Relaxed structures from a DFT study of La on Si's site paired with one Si vacancy in LaSi2 (I41/amd)

They can include metastable forms and reference structures, such as a clean host or a free molecule. Learned potentials proposed many of the starting structures, and made any amorphous part.

A periodic cell (La33Si62), relaxed in r2SCAN:
95
Lattice="8.7528 -8.7528 0 -8.7528 -8.7528 0 0 0 -13.6957" pbc="T T T"
La -2.259 -10.912 -13.67
La -2.126 -6.593 -13.664
La 2.188 -6.59 -13.659
La 6.503 -6.593 -13.664
La -2.117 -2.159 -13.67
La 2.188 -10.513 -13.581
La -6.565 -6.904 -13.532
Si 0.092 -13.11 -12.622
Si 4.285 -13.11 -12.622
Si -4.346 -8.764 -12.505
Si 8.723 -8.764 -12.505
Si -0.078 -8.736 -12.495
Si 4.455 -8.736 -12.495
Si 0.006 -4.38 -12.481
Si 4.371 -4.38 -12.481
Si -0.036 -10.947 -11.455
Si 4.412 -10.947 -11.455
Si -0.039 -15.284 -11.44
Si -4.405 -10.944 -11.422
Si 0.019 -6.57 -11.418
Si 4.357 -6.57 -11.418
Si -4.337 -6.531 -11.44
Si 0.028 -2.191 -11.422
La -2.183 -13.124 -10.277
La 2.188 -13.128 -10.316
La 2.188 -8.755 -10.268
La -6.565 -8.747 -10.254
La -2.194 -4.372 -10.277
La -2.209 -8.754 -10.238
La 6.585 -8.754 -10.238
La 2.188 -4.374 -10.248
Si 0.004 -15.304 -9.104
Si -0.013 -10.953 -9.117
Si 4.389 -10.953 -9.117
Si -4.386 -10.935 -9.093
Si -4.38 -6.551 -9.104
Si -0.007 -6.578 -9.095
Si 4.383 -6.578 -9.095
Si 0.01 -2.182 -9.093
Si 2.188 -10.957 -8.064
Si -2.183 -15.306 -8.026
Si 2.188 -15.3 -8.019
Si -6.565 -10.921 -8.006
Si -2.205 -10.95 -8.025
Si -2.193 -6.553 -8.026
Si 2.188 -6.569 -8.041
Si -2.171 -2.197 -8.025
La 0.006 -17.488 -6.851
La 0.003 -13.12 -6.858
La 4.374 -13.12 -6.858
La 0.001 -8.778 -6.867
La 4.376 -8.778 -6.867
La -4.382 -8.735 -6.851
La 0.017 -4.381 -6.876
La 4.359 -4.381 -6.876
Si 2.188 -15.184 -5.671
Si -6.565 -10.924 -5.678
Si -2.228 -10.934 -5.696
Si 2.188 -10.943 -5.716
Si 2.188 -6.715 -5.712
Si -2.157 -6.574 -5.698
Si 6.534 -6.574 -5.698
Si -2.148 -2.181 -5.696
Si 2.188 -4.439 -4.678
Si -2.216 -13.134 -4.649
Si -2.202 -8.754 -4.59
Si 6.579 -8.754 -4.59
Si -6.565 -8.656 -4.613
Si -2.16 -4.381 -4.649
Si 2.188 -13.052 -4.477
Si 2.188 -8.836 -4.528
La -0.093 -10.93 -3.462
La 4.469 -10.93 -3.462
La 0.036 -6.621 -3.461
La 4.34 -6.621 -3.461
La -0.079 -15.317 -3.444
La -4.431 -10.919 -3.44
La -4.298 -6.564 -3.444
La 0.054 -2.167 -3.44
Si -2.51 -13.143 -2.345
Si -2.162 -8.754 -2.251
Si 6.538 -8.754 -2.251
Si -6.565 -8.724 -2.269
Si 2.188 -4.473 -2.343
Si -1.866 -4.391 -2.345
La 2.188 -13.059 -1.435
Si -0.545 -13.133 -1.201
Si -4.341 -8.756 -1.155
Si 8.718 -8.756 -1.155
Si -3.832 -4.38 -1.201
Si 0.015 -8.737 -1.143
Si 4.362 -8.737 -1.143
Si 0.14 -4.388 -1.107
Si 4.237 -4.388 -1.107
La -6.565 -10.926 -0.007

A periodic cell (La33Si62), relaxed in r2SCAN:
95
Lattice="8.7528 -8.7528 0 -8.7528 -8.7528 0 0 0 -13.6957" pbc="T T T"
La -2.196 -15.304 -13.665
La 2.188 -15.23 -13.686
La -2.219 -10.927 -13.674
La -2.18 -6.552 -13.665
La 2.188 -6.592 -13.687
La -2.157 -2.174 -13.673
La 2.19 -10.838 -13.283
Si 0.02 -17.478 -12.529
Si -0.044 -13.104 -12.47
Si -0.055 -8.756 -12.517
Si 4.432 -8.755 -12.516
Si -4.397 -8.725 -12.529
Si -4.33 -4.351 -12.469
Si 0.019 -4.385 -12.515
Si 4.357 -4.385 -12.515
Si -4.406 -10.934 -11.462
Si 0.03 -2.182 -11.462
Si 0.002 -15.292 -11.439
Si -0.096 -10.925 -11.374
Si 4.474 -10.924 -11.373
Si 0.009 -6.583 -11.434
Si 4.368 -6.583 -11.434
Si -4.378 -6.54 -11.439
La 2.188 -13.119 -10.252
La -6.565 -8.749 -10.289
La -2.229 -8.748 -10.257
La 6.606 -8.748 -10.256
La 2.188 -4.386 -10.272
La -2.235 -13.134 -10.244
La 2.188 -8.734 -10.24
La -2.141 -4.382 -10.244
Si -0.016 -15.302 -9.109
Si -4.405 -10.939 -9.127
Si -0.036 -10.928 -9.054
Si 4.413 -10.928 -9.053
Si 0.008 -6.59 -9.094
Si 4.369 -6.591 -9.094
Si -4.36 -6.549 -9.109
Si 0.028 -2.186 -9.127
Si 2.188 -15.313 -8.076
Si -6.565 -10.939 -8.007
Si -2.238 -10.938 -8.034
Si 2.188 -10.936 -8.021
Si -2.175 -6.577 -8.019
Si 2.188 -6.579 -8.005
Si 6.551 -6.577 -8.019
Si -2.137 -2.185 -8.033
La -0.031 -13.128 -6.882
La -8.723 -8.746 -6.873
La -4.407 -8.746 -6.873
La -4.345 -4.375 -6.881
La 0.037 -4.39 -6.867
La 4.34 -4.39 -6.867
La -0.01 -8.766 -6.821
La 4.386 -8.766 -6.821
Si -6.564 -6.581 -5.755
Si -2.192 -15.306 -5.688
Si -2.325 -10.927 -5.716
Si 2.188 -6.708 -5.657
Si -2.184 -6.553 -5.688
Si -2.052 -2.175 -5.715
Si 2.188 -2.202 -5.667
Si 2.188 -10.949 -5.65
Si 2.188 -13.232 -4.735
Si -2.246 -13.137 -4.609
Si -6.564 -8.741 -4.606
Si -2.283 -8.714 -4.587
Si 6.659 -8.714 -4.586
Si -2.129 -4.385 -4.608
Si 2.188 -4.441 -4.623
Si 2.187 -8.861 -4.437
La -0.351 -10.872 -3.549
La 4.728 -10.871 -3.548
La -0.015 -15.271 -3.446
La -4.416 -10.928 -3.407
La -0.016 -6.59 -3.425
La 4.392 -6.59 -3.425
La -4.361 -6.518 -3.446
La 0.04 -2.175 -3.407
Si -2.231 -13.13 -2.259
La 2.188 -11.822 -2.34
Si -6.565 -8.649 -2.266
Si -2.147 -4.377 -2.258
Si 2.188 -4.444 -2.282
Si -2.152 -8.718 -2.232
Si 6.53 -8.718 -2.232
Si -0.017 -17.47 -1.163
Si 0.14 -8.817 -1.173
Si 4.239 -8.817 -1.172
Si -4.359 -8.718 -1.163
Si 0.002 -4.397 -1.151
Si 4.374 -4.397 -1.151
Si -0.051 -13.15 -1.125
Si -4.327 -4.399 -1.123
La -6.564 -10.934 -0.032

A periodic cell (La33Si62), relaxed in r2SCAN:
95
Lattice="8.7528 -8.7528 0 -8.7528 -8.7528 0 0 0 -13.6957" pbc="T T T"
La 2.182 -15.301 -13.665
La 2.239 -10.97 -13.674
La -2.19 -6.639 -13.681
La 2.21 -6.574 -13.679
La 6.541 -6.543 -13.683
La -2.191 -11.078 -13.407
Si 0.02 -13.132 -12.576
Si -0.011 -17.455 -12.496
Si -4.413 -8.768 -12.48
Si 4.383 -8.752 -12.522
Si -4.358 -4.399 -12.542
Si -0.008 -4.399 -12.537
Si 4.347 -4.386 -12.525
Si 0.042 -8.825 -12.446
Si 4.401 -10.95 -11.464
Si 0.006 -6.606 -11.459
Si -0.018 -2.172 -11.475
Si -0.008 -15.231 -11.407
Si 0.067 -11.033 -11.378
Si -4.443 -10.945 -11.402
Si -4.379 -6.58 -11.449
Si 4.378 -6.564 -11.427
La 2.205 -13.129 -10.262
La -2.189 -8.774 -10.258
La 6.564 -8.741 -10.266
La -2.179 -4.371 -10.314
La 2.168 -4.374 -10.279
La -2.192 -13.144 -10.231
La 2.222 -8.753 -10.239
La -6.6 -8.745 -10.243
Si -0.014 -15.314 -9.071
Si -4.403 -10.947 -9.074
Si 4.403 -10.932 -9.131
Si -4.39 -6.568 -9.126
Si 0.025 -6.564 -9.133
Si 4.375 -6.55 -9.092
Si -0.011 -2.186 -9.14
Si 0.01 -10.938 -9.049
Si -2.179 -6.551 -8.125
Si -2.198 -15.301 -7.997
Si 2.176 -15.296 -8.024
Si -2.201 -10.955 -7.988
Si 2.223 -10.944 -8.034
Si 2.2 -6.545 -8.024
Si -2.178 -2.188 -8.028
Si 2.158 -2.187 -8.037
La -4.403 -8.745 -6.89
La 0.026 -8.739 -6.889
La 4.401 -8.748 -6.859
La 8.726 -8.749 -6.857
La -4.343 -4.364 -6.907
La -0.01 -4.363 -6.893
La 0.004 -13.114 -6.825
La 4.347 -4.362 -6.841
Si -2.185 -6.457 -5.817
Si -2.19 -15.265 -5.66
Si 2.175 -15.319 -5.695
Si 2.284 -10.957 -5.713
Si 6.57 -10.93 -5.688
Si 2.189 -6.577 -5.692
Si 2.088 -2.198 -5.712
Si -2.182 -10.843 -5.616
Si -2.187 -8.519 -4.816
Si 2.291 -13.155 -4.627
Si -2.22 -13.066 -4.578
Si 2.215 -8.756 -4.614
Si -6.602 -8.748 -4.617
Si 6.57 -8.727 -4.604
Si -2.181 -4.36 -4.621
Si 2.108 -4.408 -4.601
La 0.289 -11.069 -3.503
La -4.664 -11.048 -3.506
La -4.398 -6.585 -3.478
La 0.017 -6.592 -3.453
La -0.004 -15.279 -3.436
La 4.419 -10.949 -3.433
La 4.375 -6.549 -3.429
La -0.034 -2.193 -3.409
La -2.192 -9.762 -2.376
Si 2.185 -13.163 -2.282
Si 2.245 -8.771 -2.271
Si -6.629 -8.743 -2.275
Si 6.563 -8.724 -2.271
Si -2.219 -4.483 -2.28
Si 2.17 -4.416 -2.251
Si -2.08 -13.017 -2.23
Si -4.338 -13.114 -1.171
Si 4.383 -8.743 -1.159
Si -4.394 -4.404 -1.178
Si -0.029 -4.4 -1.172
Si -0.009 -17.416 -1.14
Si 0.117 -8.751 -1.094
Si -4.498 -8.67 -1.123
La 6.563 -10.939 -0.031
La 2.163 -2.197 0.001

A periodic cell (La33Si62), relaxed in r2SCAN:
95
Lattice="8.7528 -8.7528 0 -8.7528 -8.7528 0 0 0 -13.6957" pbc="T T T"
La -6.573 -6.596 -13.666
La -2.175 -6.628 -13.68
La 2.208 -6.551 -13.659
La 2.162 -2.21 -13.682
La -2.208 -11.061 -13.454
Si 0.018 -13.145 -12.53
Si -4.413 -8.778 -12.472
Si 0.035 -8.753 -12.473
Si 8.741 -8.758 -12.527
Si 4.377 -8.742 -12.518
Si -4.376 -4.405 -12.532
Si -0.008 -4.388 -12.533
Si 4.364 -4.38 -12.516
Si 4.4 -10.947 -11.474
Si -4.372 -6.589 -11.45
Si -0.017 -2.193 -11.455
Si -0.006 -15.327 -11.435
Si -4.43 -10.948 -11.391
Si 0.046 -10.944 -11.425
Si 0.006 -6.564 -11.447
Si 4.394 -6.551 -11.428
La -2.182 -13.139 -10.255
La 2.193 -13.124 -10.277
La -6.597 -8.757 -10.252
La -2.183 -8.768 -10.272
La 6.561 -8.745 -10.283
La -2.192 -4.359 -10.318
La 2.181 -4.364 -10.271
La 2.214 -8.749 -10.246
Si -0.011 -15.316 -9.099
Si -4.361 -10.951 -9.063
Si 0.109 -10.948 -9.088
Si 4.288 -10.933 -9.134
Si -4.404 -6.561 -9.128
Si 0.027 -6.538 -9.126
Si 4.387 -6.541 -9.094
Si -0.034 -2.181 -9.122
Si 6.509 -10.937 -8.057
Si -2.19 -6.534 -8.136
Si -2.188 -15.307 -8.001
Si 2.168 -15.315 -8.023
Si -2.13 -10.951 -8.008
Si 2.21 -6.527 -8.021
Si 2.169 -2.187 -8.039
Si 2.203 -10.942 -7.91
La 0.007 -13.16 -6.851
La 4.359 -13.123 -6.899
La 8.722 -8.752 -6.854
La -4.391 -8.739 -6.89
La 0.027 -8.694 -6.919
La 4.386 -8.728 -6.868
La -0.016 -4.348 -6.887
La -4.368 -13.116 -6.824
Si -2.199 -6.417 -5.833
Si -2.189 -15.296 -5.664
Si 2.187 -15.301 -5.692
Si 6.481 -10.934 -5.713
Si 2.2 -6.606 -5.693
Si 2.105 -2.193 -5.717
Si -2.112 -10.836 -5.629
Si -2.166 -8.476 -4.853
Si -2.164 -13.086 -4.581
Si 2.279 -13.143 -4.578
Si 2.235 -8.791 -4.6
Si -6.58 -8.727 -4.605
Si 6.558 -8.746 -4.594
Si 2.13 -4.437 -4.603
Si -2.195 -4.345 -4.615
La 0.386 -11.07 -3.564
La -4.658 -11.072 -3.493
La -4.376 -6.595 -3.455
La 0.02 -6.569 -3.463
La 0 -15.319 -3.412
La 4.396 -10.957 -3.402
La 4.388 -6.547 -3.413
La -0.039 -2.204 -3.44
La -2.106 -9.747 -2.449
Si -6.582 -8.771 -2.263
Si 2.249 -8.732 -2.26
Si 6.558 -8.744 -2.26
Si -2.191 -4.469 -2.271
Si 2.136 -4.419 -2.257
Si 2.243 -13.213 -2.234
Si -2.183 -13.01 -2.237
Si 0.043 -13.119 -1.18
Si -8.745 -8.757 -1.166
Si 4.375 -8.743 -1.152
Si -4.352 -4.405 -1.165
Si -0.028 -4.394 -1.171
Si 4.345 -4.389 -1.163
Si -4.42 -8.726 -1.119
Si 0.135 -8.663 -1.111
La -2.182 -15.302 -0.009
La 2.213 -10.959 -0.002
La -2.188 -2.196 -0.025

A periodic cell (La33Si62), relaxed in r2SCAN:
95
Lattice="8.7528 -8.7528 0 -8.7528 -8.7528 0 0 0 -13.6957" pbc="T T T"
La 2.158 -15.307 -13.684
La -2.181 -10.879 -13.674
La 2.218 -10.939 -13.666
La 2.217 -6.549 -13.685
La -2.188 -2.205 -13.69
La 2.17 -2.174 -13.68
La -2.211 -6.432 -13.439
Si -4.362 -13.095 -12.536
Si -0.005 -13.117 -12.532
Si 4.362 -13.133 -12.509
Si 4.4 -8.756 -12.497
Si 8.745 -8.756 -12.527
Si -4.417 -8.738 -12.475
Si 0.014 -8.736 -12.47
Si 0.01 -4.366 -12.523
Si -0.017 -15.316 -11.459
Si 0.012 -10.929 -11.451
Si 4.393 -6.547 -11.464
Si 4.388 -10.952 -11.42
Si -4.375 -10.919 -11.45
Si -4.436 -6.568 -11.394
Si 0.056 -6.556 -11.409
Si -0.007 -2.187 -11.429
La -2.182 -13.137 -10.314
La 2.177 -13.149 -10.284
La 6.57 -8.764 -10.269
La -2.189 -8.734 -10.264
La 2.198 -4.361 -10.296
La -6.598 -8.759 -10.248
La 2.217 -8.759 -10.247
La -2.188 -4.368 -10.241
Si -0.012 -15.332 -9.123
Si 0.041 -10.95 -9.127
Si 4.372 -10.953 -9.085
Si -4.396 -10.942 -9.124
Si -4.382 -6.561 -9.065
Si 0.02 -6.552 -9.079
Si 4.38 -6.577 -9.132
Si -0.016 -2.201 -9.091
Si -2.172 -10.955 -8.135
Si 2.213 -6.528 -8.057
Si 2.17 -15.323 -8.029
Si 2.204 -10.996 -8.026
Si 6.554 -10.945 -7.998
Si -2.18 -6.56 -7.978
Si 6.558 -6.574 -8.031
Si 2.17 -2.204 -8.029
La -0.008 -13.153 -6.9
La -4.394 -8.769 -6.876
La 0.049 -8.765 -6.91
La 4.36 -8.756 -6.858
La 4.389 -4.396 -6.906
La 8.721 -8.76 -6.842
La -4.374 -4.393 -6.832
La 0.003 -4.387 -6.838
Si -2.186 -11.086 -5.834
Si 2.104 -15.278 -5.709
Si 2.191 -10.847 -5.696
Si 2.274 -6.616 -5.741
Si 6.553 -6.574 -5.697
Si -2.196 -2.22 -5.665
Si 2.184 -2.214 -5.702
Si -2.175 -6.674 -5.601
Si -2.125 -9.033 -4.844
Si -2.184 -13.158 -4.62
Si 2.132 -13.049 -4.611
Si -6.59 -8.759 -4.612
Si 6.492 -8.767 -4.583
Si -2.18 -4.422 -4.579
Si 2.27 -4.389 -4.616
La -4.385 -10.928 -3.475
La -4.65 -6.436 -3.478
La 0.318 -6.439 -3.482
La -0.037 -15.304 -3.427
La 0.029 -10.963 -3.448
La 4.377 -10.985 -3.405
La 4.406 -6.526 -3.407
La -0.007 -2.203 -3.425
La -2.12 -7.82 -2.406
Si 2.134 -13.098 -2.263
Si -2.185 -13.031 -2.275
Si 2.265 -8.754 -2.347
Si -6.609 -8.749 -2.269
Si 2.246 -4.322 -2.265
Si 6.523 -8.771 -2.242
Si -2.192 -4.51 -2.231
Si -4.347 -13.095 -1.171
Si -0.025 -13.114 -1.167
Si 4.34 -13.119 -1.155
Si 8.731 -8.759 -1.163
Si 0.029 -4.366 -1.172
Si -4.456 -8.805 -1.118
Si 0.21 -8.829 -1.119
Si 4.322 -8.759 -1.132
La -2.185 -15.312 -0.015

A periodic cell (La33Si62), relaxed in r2SCAN:
95
Lattice="8.7528 -8.7528 0 -8.7528 -8.7528 0 0 0 -13.6957" pbc="T T T"
La 2.162 -15.342 -13.688
La -2.197 -6.627 -13.669
La 2.218 -6.568 -13.671
La 2.177 -2.207 -13.688
La -2.1 -11.056 -13.441
Si -0.006 -17.444 -12.51
Si -4.322 -13.139 -12.538
Si 4.312 -13.149 -12.547
Si -4.397 -8.768 -12.475
Si 0.051 -8.816 -12.452
Si 4.388 -8.748 -12.52
Si -0.006 -4.401 -12.535
Si 4.385 -10.947 -11.46
Si -0.012 -2.158 -11.466
Si -0.014 -15.22 -11.427
Si 0.067 -11.012 -11.37
Si -4.407 -10.948 -11.412
Si -4.393 -6.577 -11.445
Si 0.01 -6.616 -11.443
Si 4.398 -6.561 -11.426
La 2.17 -13.122 -10.266
La -2.189 -8.764 -10.255
La 6.564 -8.74 -10.268
La -2.196 -4.368 -10.326
La 2.189 -4.374 -10.291
La -2.172 -13.136 -10.229
La -6.588 -8.748 -10.244
La 2.232 -8.743 -10.233
Si -0.014 -15.333 -9.094
Si -4.379 -10.954 -9.081
Si 4.38 -10.94 -9.13
Si 0.029 -6.554 -9.123
Si -4.412 -6.55 -9.125
Si 4.393 -6.538 -9.094
Si -0.009 -2.188 -9.136
Si 0.012 -10.913 -9.049
Si -2.192 -6.536 -8.132
Si -2.178 -15.299 -8.002
Si 2.152 -15.291 -8.031
Si -2.179 -10.948 -7.985
Si 2.201 -10.944 -8.031
Si 2.211 -6.535 -8.023
Si -2.192 -2.191 -8.036
Si 2.173 -2.192 -8.046
La 4.385 -13.107 -6.892
La 8.726 -8.764 -6.851
La -4.407 -8.738 -6.896
La 0.024 -8.72 -6.868
La 4.401 -8.745 -6.859
La -0.011 -4.354 -6.892
La -4.389 -13.112 -6.832
La 0 -13.116 -6.832
Si -2.189 -6.432 -5.826
Si -2.187 -15.291 -5.667
Si 2.278 -10.935 -5.71
Si 6.56 -10.941 -5.697
Si -6.58 -6.579 -5.701
Si 2.196 -6.563 -5.691
Si 2.091 -2.2 -5.72
Si -2.193 -10.824 -5.612
Si -2.2 -8.483 -4.824
Si 2.262 -13.153 -4.627
Si -2.208 -13.078 -4.594
Si -6.595 -8.759 -4.623
Si 6.562 -8.75 -4.603
Si 2.222 -8.736 -4.608
Si -2.189 -4.355 -4.609
Si 2.109 -4.404 -4.597
La -4.67 -11.057 -3.511
La 0.272 -11.054 -3.498
La -4.404 -6.574 -3.476
La 0.015 -6.575 -3.458
La -0.004 -15.3 -3.429
La 4.407 -10.954 -3.43
La 4.381 -6.546 -3.428
La -0.034 -2.212 -3.42
La -2.216 -9.725 -2.395
Si 2.164 -13.176 -2.276
Si -6.628 -8.761 -2.278
Si 2.233 -8.75 -2.265
Si 6.566 -8.741 -2.267
Si -2.214 -4.482 -2.264
Si -2.067 -13.013 -2.244
Si 2.158 -4.42 -2.244
Si -4.333 -13.123 -1.194
Si 4.38 -8.745 -1.157
Si -4.398 -4.402 -1.192
Si -0.029 -4.407 -1.171
Si 0.066 -13.139 -1.088
Si -4.505 -8.667 -1.115
Si 0.088 -8.697 -1.094
Si -0.006 -0.007 -1.148
La -2.181 -15.323 -0.022
La 2.22 -10.934 -0.005
La -2.198 -2.197 -0.022

A periodic cell (La33Si62), relaxed in r2SCAN:
95
Lattice="8.7528 -8.7528 0 -8.7528 -8.7528 0 0 0 -13.6957" pbc="T T T"
La 2.17 -15.33 -13.682
La 2.219 -10.946 -13.676
La -2.189 -6.63 -13.681
La 2.206 -6.573 -13.673
La 2.158 -2.23 -13.673
La -2.204 -11.056 -13.453
Si 0.017 -13.128 -12.523
Si -4.424 -8.777 -12.471
Si 0.029 -8.758 -12.472
Si 4.383 -8.744 -12.523
Si -4.375 -4.392 -12.537
Si -0.01 -4.406 -12.534
Si 4.361 -4.388 -12.517
Si -0.007 -0.007 -12.525
Si -0.023 -15.315 -11.451
Si 4.394 -10.939 -11.466
Si -4.371 -6.578 -11.464
Si -0.023 -2.205 -11.463
Si -4.434 -10.954 -11.398
Si 0.05 -10.932 -11.407
Si 0.004 -6.578 -11.439
Si 4.384 -6.561 -11.421
La -2.188 -13.136 -10.256
La 2.195 -13.127 -10.281
La -2.195 -8.767 -10.273
La 6.566 -8.738 -10.286
La -2.195 -4.365 -10.323
La 2.177 -4.38 -10.271
La -6.6 -8.743 -10.249
La 2.216 -8.736 -10.248
Si 0.085 -15.297 -9.111
Si -4.388 -10.957 -9.069
Si 0.007 -10.941 -9.077
Si 4.384 -10.92 -9.134
Si -4.502 -6.551 -9.136
Si -0.001 -6.557 -9.114
Si 4.408 -6.545 -9.086
Si -0.013 -2.188 -9.131
Si -2.253 -6.539 -8.16
Si -2.134 -15.303 -8.029
Si -2.189 -10.947 -7.976
Si 2.205 -10.928 -8.032
Si 6.564 -10.934 -8.033
Si 2.207 -6.545 -8.028
Si 2.166 -2.2 -8.026
Si 2.168 -15.291 -7.913
La 4.383 -13.071 -6.912
La -4.412 -8.754 -6.903
La 8.732 -8.764 -6.873
La 0.019 -8.739 -6.888
La 4.408 -8.745 -6.857
La -0.018 -4.355 -6.887
La -4.372 -13.116 -6.823
La 0.007 -13.089 -6.843
Si -2.278 -6.415 -5.854
Si -2.119 -15.29 -5.686
Si 2.279 -10.996 -5.709
Si 6.566 -10.932 -5.695
Si 2.194 -6.572 -5.698
Si 2.1 -2.142 -5.704
Si -2.187 -10.832 -5.598
Si -2.2 -8.463 -4.858
Si 2.249 -13.245 -4.598
Si -2.182 -13.097 -4.579
Si 2.218 -8.785 -4.615
Si -6.597 -8.671 -4.604
Si 6.573 -8.741 -4.598
Si 2.116 -4.374 -4.602
Si -2.197 -4.347 -4.617
La -4.659 -11.074 -3.472
La 0.286 -11.083 -3.476
La -4.426 -6.578 -3.467
La 0.014 -6.575 -3.482
La 0.015 -15.313 -3.408
La 4.413 -10.956 -3.415
La 4.388 -6.553 -3.436
La -0.036 -2.209 -3.413
La -2.174 -9.696 -2.436
Si -6.607 -8.796 -2.263
Si 2.243 -8.754 -2.274
Si 6.57 -8.734 -2.265
Si -2.198 -4.487 -2.275
Si 2.128 -4.432 -2.256
Si 2.243 -13.154 -2.249
Si -2.184 -13.01 -2.231
Si 0.041 -13.154 -1.169
Si -8.746 -8.754 -1.16
Si 4.383 -8.745 -1.161
Si -4.361 -4.409 -1.172
Si -0.036 -4.412 -1.172
Si 4.343 -4.401 -1.164
Si -4.477 -8.7 -1.114
Si 0.113 -8.685 -1.115
La -2.191 -15.304 -0.01
La -2.19 -2.199 -0.026

A periodic cell (La33Si62), relaxed in r2SCAN:
95
Lattice="8.7528 -8.7528 0 -8.7528 -8.7528 0 0 0 -13.6957" pbc="T T T"
La 2.154 -15.308 -13.663
La 2.22 -10.951 -13.682
La -2.189 -6.619 -13.666
La 2.222 -6.556 -13.663
La 2.156 -2.198 -13.683
La -2.187 -11.09 -13.397
Si 0.035 -13.133 -12.493
Si 4.386 -8.761 -12.52
Si 8.743 -8.761 -12.52
Si -4.422 -8.749 -12.468
Si 0.046 -8.749 -12.467
Si -4.367 -4.4 -12.54
Si -0.009 -4.4 -12.541
Si 4.342 -4.38 -12.494
Si 4.396 -10.959 -11.459
Si -0.02 -2.206 -11.46
Si -0.017 -15.324 -11.428
Si -4.451 -10.933 -11.402
Si 0.075 -10.933 -11.402
Si -4.39 -6.573 -11.438
Si 0.013 -6.573 -11.438
Si 4.393 -6.571 -11.429
La 2.204 -13.127 -10.267
La -2.188 -8.751 -10.285
La 6.564 -8.768 -10.288
La -2.188 -4.377 -10.305
La 2.172 -4.374 -10.267
La -2.188 -13.149 -10.242
La -6.604 -8.75 -10.246
La 2.228 -8.75 -10.246
Si -0.022 -15.299 -9.094
Si -4.38 -10.954 -9.077
Si 0.003 -10.954 -9.077
Si 4.386 -10.947 -9.123
Si -4.407 -6.559 -9.112
Si 0.03 -6.559 -9.112
Si 4.398 -6.546 -9.094
Si -0.01 -2.195 -9.124
Si -2.188 -6.557 -8.109
Si 2.157 -15.296 -8.021
Si 2.206 -10.953 -8.036
Si -2.188 -10.925 -8.026
Si 6.564 -6.585 -8.012
Si 2.219 -6.543 -8.021
Si -2.188 -2.202 -8.023
Si 2.17 -2.201 -8.036
La 4.4 -8.752 -6.869
La 8.729 -8.751 -6.869
La -4.41 -8.749 -6.906
La 0.033 -8.749 -6.905
La -4.372 -4.373 -6.867
La -0.005 -4.373 -6.867
La -4.361 -13.117 -6.843
La -0.015 -13.117 -6.842
Si -2.188 -6.535 -5.801
Si 2.165 -15.323 -5.695
Si -2.188 -15.214 -5.682
Si 2.268 -10.952 -5.714
Si -2.188 -10.936 -5.657
Si 6.564 -10.917 -5.688
Si 2.211 -6.571 -5.695
Si 2.107 -2.2 -5.714
Si -2.189 -8.634 -4.812
Si 2.181 -13.154 -4.59
Si -6.604 -8.748 -4.623
Si 2.227 -8.748 -4.622
Si 6.564 -8.688 -4.612
Si -2.188 -4.386 -4.615
Si 2.195 -4.402 -4.59
La -4.642 -10.98 -3.49
La 0.265 -10.981 -3.49
La -4.416 -6.582 -3.469
La 0.039 -6.582 -3.469
La -0.014 -15.308 -3.409
La 4.401 -10.956 -3.427
La 4.39 -6.556 -3.409
La -0.026 -2.203 -3.427
Si -2.187 -12.987 -2.306
La -2.189 -9.702 -2.302
Si -6.637 -8.74 -2.278
Si 2.26 -8.741 -2.278
Si 6.564 -8.747 -2.278
Si -2.189 -4.488 -2.268
Si 2.182 -13.153 -2.232
Si 2.194 -4.401 -2.233
Si 4.387 -8.745 -1.157
Si 8.741 -8.745 -1.157
Si -4.379 -4.403 -1.179
Si 0.002 -4.403 -1.179
Si -4.317 -13.114 -1.147
Si -0.058 -13.114 -1.146
Si -4.518 -8.654 -1.108
Si 0.14 -8.654 -1.107
La -2.188 -15.296 -0.003
La -2.188 -2.206 -0.03
